Relaxed structures from a DFT study of a single Ir adatom at a B step (with a triangular microfacet), with Zn in every second site of its edge, of Ir(111)

They can include metastable forms and reference structures, such as a clean host or a free molecule. Learned potentials proposed many of the starting structures, and made any amorphous part.

A clean slab (Ir94Zn2), relaxed in r2SCAN+rVV10 with the first 48 atoms held:
96
Lattice="10.8442 0 0 0 12.7159 0 0 0 24.9" pbc="T T F"
Ir 0 4.624 2
Ir 2.711 4.624 2
Ir 5.422 4.624 2
Ir 8.133 4.624 2
Ir 1.356 6.936 2.409
Ir 4.067 6.936 2.409
Ir 6.778 6.936 2.409
Ir 9.489 6.936 2.409
Ir 0 9.248 2.817
Ir 2.711 9.248 2.817
Ir 5.422 9.248 2.817
Ir 8.133 9.248 2.817
Ir 1.356 11.56 3.226
Ir 4.067 11.56 3.226
Ir 6.778 11.56 3.226
Ir 9.489 11.56 3.226
Ir 0 1.156 3.635
Ir 2.711 1.156 3.635
Ir 5.422 1.156 3.635
Ir 8.133 1.156 3.635
Ir 1.356 3.468 4.043
Ir 4.067 3.468 4.043
Ir 6.778 3.468 4.043
Ir 9.489 3.468 4.043
Ir 0 5.78 4.452
Ir 2.711 5.78 4.452
Ir 5.422 5.78 4.452
Ir 8.133 5.78 4.452
Ir 1.356 8.092 4.861
Ir 4.067 8.092 4.861
Ir 6.778 8.092 4.861
Ir 9.489 8.092 4.861
Ir 0 10.404 5.27
Ir 2.711 10.404 5.27
Ir 5.422 10.404 5.27
Ir 8.133 10.404 5.27
Ir 1.356 0 5.678
Ir 4.067 0 5.678
Ir 6.778 0 5.678
Ir 9.489 0 5.678
Ir 0 2.312 6.087
Ir 2.711 2.312 6.087
Ir 5.422 2.312 6.087
Ir 8.133 2.312 6.087
Ir 1.356 4.624 6.496
Ir 4.067 4.624 6.496
Ir 6.778 4.624 6.496
Ir 9.489 4.624 6.496
Ir 2.713 6.928 6.875
Ir 5.42 6.928 6.875
Ir 8.135 6.928 6.875
Ir 10.842 6.928 6.875
Ir 1.356 9.233 7.302
Ir 4.067 9.235 7.299
Ir 6.778 9.233 7.302
Ir 9.489 9.235 7.299
Ir 2.714 11.556 7.688
Ir 5.42 11.556 7.688
Ir 8.136 11.556 7.688
Ir 10.842 11.556 7.688
Ir 1.356 1.135 8.107
Ir 4.067 1.148 8.12
Ir 6.778 1.135 8.107
Ir 9.489 1.148 8.12
Ir 2.714 3.443 8.494
Ir 5.419 3.443 8.494
Ir 8.136 3.443 8.494
Ir 10.841 3.443 8.494
Ir 1.356 5.789 8.928
Ir 4.067 5.776 8.907
Ir 6.778 5.789 8.928
Ir 9.489 5.776 8.907
Ir 0.003 8.129 9.383
Ir 2.708 8.129 9.383
Ir 5.425 8.129 9.383
Ir 8.13 8.129 9.383
Ir 1.356 10.449 9.716
Ir 4.067 10.412 9.697
Ir 6.778 10.449 9.716
Ir 9.489 10.412 9.697
Ir 0.003 0.002 10.112
Ir 2.708 0.002 10.112
Ir 5.425 0.002 10.112
Ir 8.13 0.002 10.112
Ir 1.356 2.31 10.508
Ir 4.067 2.33 10.512
Ir 6.778 2.31 10.508
Ir 9.489 2.33 10.512
Ir 0.023 4.572 10.896
Ir 2.688 4.572 10.896
Ir 5.445 4.572 10.896
Ir 8.11 4.572 10.896
Ir 1.356 6.828 11.26
Ir 6.778 6.828 11.26
Zn 4.067 6.845 11.36
Zn 9.489 6.845 11.36

A clean slab (Ir94Zn2), relaxed in PBEsol with the first 48 atoms held:
96
Lattice="10.834 0 0 0 12.704 0 0 0 24.8766" pbc="T T F"
Ir 0 4.62 1.998
Ir 2.708 4.62 1.998
Ir 5.417 4.62 1.998
Ir 8.125 4.62 1.998
Ir 1.354 6.929 2.406
Ir 4.063 6.929 2.406
Ir 6.771 6.929 2.406
Ir 9.48 6.929 2.406
Ir 0 9.239 2.815
Ir 2.708 9.239 2.815
Ir 5.417 9.239 2.815
Ir 8.125 9.239 2.815
Ir 1.354 11.549 3.223
Ir 4.063 11.549 3.223
Ir 6.771 11.549 3.223
Ir 9.48 11.549 3.223
Ir 0 1.155 3.631
Ir 2.708 1.155 3.631
Ir 5.417 1.155 3.631
Ir 8.125 1.155 3.631
Ir 1.354 3.465 4.04
Ir 4.063 3.465 4.04
Ir 6.771 3.465 4.04
Ir 9.48 3.465 4.04
Ir 0 5.775 4.448
Ir 2.708 5.775 4.448
Ir 5.417 5.775 4.448
Ir 8.125 5.775 4.448
Ir 1.354 8.084 4.856
Ir 4.063 8.084 4.856
Ir 6.771 8.084 4.856
Ir 9.48 8.084 4.856
Ir 0 10.394 5.265
Ir 2.708 10.394 5.265
Ir 5.417 10.394 5.265
Ir 8.125 10.394 5.265
Ir 1.354 0 5.673
Ir 4.063 0 5.673
Ir 6.771 0 5.673
Ir 9.48 0 5.673
Ir 0 2.31 6.081
Ir 2.708 2.31 6.081
Ir 5.417 2.31 6.081
Ir 8.125 2.31 6.081
Ir 1.354 4.62 6.49
Ir 4.063 4.62 6.49
Ir 6.771 4.62 6.49
Ir 9.48 4.62 6.49
Ir 2.71 6.923 6.87
Ir 5.415 6.923 6.87
Ir 8.127 6.923 6.87
Ir 10.832 6.923 6.87
Ir 1.354 9.226 7.296
Ir 4.063 9.228 7.292
Ir 6.771 9.226 7.296
Ir 9.48 9.228 7.292
Ir 2.711 11.546 7.682
Ir 5.415 11.546 7.682
Ir 8.128 11.546 7.682
Ir 10.832 11.546 7.682
Ir 1.354 1.136 8.098
Ir 4.063 1.148 8.109
Ir 6.771 1.136 8.098
Ir 9.48 1.148 8.109
Ir 2.712 3.442 8.486
Ir 5.414 3.442 8.486
Ir 8.129 3.442 8.486
Ir 10.831 3.442 8.486
Ir 1.354 5.781 8.914
Ir 4.063 5.77 8.898
Ir 6.771 5.781 8.914
Ir 9.48 5.77 8.898
Ir 0.004 8.12 9.373
Ir 2.705 8.12 9.373
Ir 5.421 8.12 9.373
Ir 8.122 8.12 9.373
Ir 1.354 10.439 9.704
Ir 4.063 10.405 9.686
Ir 6.771 10.439 9.704
Ir 9.48 10.405 9.686
Ir 0.003 0.002 10.099
Ir 2.706 0.002 10.099
Ir 5.42 0.002 10.099
Ir 8.123 0.002 10.099
Ir 1.354 2.306 10.496
Ir 4.063 2.324 10.501
Ir 6.771 2.306 10.496
Ir 9.48 2.324 10.501
Ir 0.022 4.566 10.883
Ir 2.686 4.566 10.883
Ir 5.439 4.566 10.883
Ir 8.103 4.566 10.883
Ir 1.354 6.816 11.246
Ir 6.771 6.816 11.246
Zn 4.063 6.834 11.354
Zn 9.48 6.834 11.354

A clean slab (Ir94Zn2), relaxed in RPBE with the first 48 atoms held:
96
Lattice="10.9924 0 0 0 12.8898 0 0 0 25.2404" pbc="T T F"
Ir 0 4.687 2.027
Ir 2.748 4.687 2.027
Ir 5.496 4.687 2.027
Ir 8.244 4.687 2.027
Ir 1.374 7.031 2.442
Ir 4.122 7.031 2.442
Ir 6.87 7.031 2.442
Ir 9.618 7.031 2.442
Ir 0 9.374 2.856
Ir 2.748 9.374 2.856
Ir 5.496 9.374 2.856
Ir 8.244 9.374 2.856
Ir 1.374 11.718 3.27
Ir 4.122 11.718 3.27
Ir 6.87 11.718 3.27
Ir 9.618 11.718 3.27
Ir 0 1.172 3.685
Ir 2.748 1.172 3.685
Ir 5.496 1.172 3.685
Ir 8.244 1.172 3.685
Ir 1.374 3.515 4.099
Ir 4.122 3.515 4.099
Ir 6.87 3.515 4.099
Ir 9.618 3.515 4.099
Ir 0 5.859 4.513
Ir 2.748 5.859 4.513
Ir 5.496 5.859 4.513
Ir 8.244 5.859 4.513
Ir 1.374 8.203 4.927
Ir 4.122 8.203 4.927
Ir 6.87 8.203 4.927
Ir 9.618 8.203 4.927
Ir 0 10.546 5.342
Ir 2.748 10.546 5.342
Ir 5.496 10.546 5.342
Ir 8.244 10.546 5.342
Ir 1.374 0 5.756
Ir 4.122 0 5.756
Ir 6.87 0 5.756
Ir 9.618 0 5.756
Ir 0 2.344 6.17
Ir 2.748 2.344 6.17
Ir 5.496 2.344 6.17
Ir 8.244 2.344 6.17
Ir 1.374 4.687 6.585
Ir 4.122 4.687 6.585
Ir 6.87 4.687 6.585
Ir 9.618 4.687 6.585
Ir 2.75 7.022 6.967
Ir 5.494 7.022 6.967
Ir 8.246 7.022 6.967
Ir 10.99 7.022 6.967
Ir 1.374 9.359 7.399
Ir 4.122 9.36 7.396
Ir 6.87 9.359 7.399
Ir 9.618 9.36 7.396
Ir 2.751 11.716 7.789
Ir 5.494 11.716 7.789
Ir 8.247 11.716 7.789
Ir 10.99 11.716 7.789
Ir 1.374 1.152 8.213
Ir 4.122 1.165 8.226
Ir 6.87 1.152 8.213
Ir 9.618 1.165 8.226
Ir 2.752 3.491 8.606
Ir 5.492 3.491 8.606
Ir 8.248 3.491 8.606
Ir 10.989 3.491 8.606
Ir 1.374 5.868 9.046
Ir 4.122 5.856 9.029
Ir 6.87 5.868 9.046
Ir 9.618 5.856 9.029
Ir 0.004 8.241 9.51
Ir 2.744 8.241 9.51
Ir 5.501 8.241 9.51
Ir 8.24 8.241 9.51
Ir 1.374 10.594 9.842
Ir 4.122 10.556 9.823
Ir 6.87 10.594 9.842
Ir 9.618 10.556 9.823
Ir 0.003 0.001 10.245
Ir 2.745 0.001 10.245
Ir 5.499 0.001 10.245
Ir 8.241 0.001 10.245
Ir 1.374 2.337 10.648
Ir 6.87 2.337 10.648
Ir 4.122 2.359 10.652
Ir 9.618 2.359 10.652
Ir 0.025 4.626 11.042
Ir 2.724 4.626 11.042
Ir 5.521 4.626 11.042
Ir 8.22 4.626 11.042
Ir 1.374 6.914 11.414
Ir 6.87 6.914 11.414
Zn 4.122 6.939 11.556
Zn 9.618 6.939 11.556
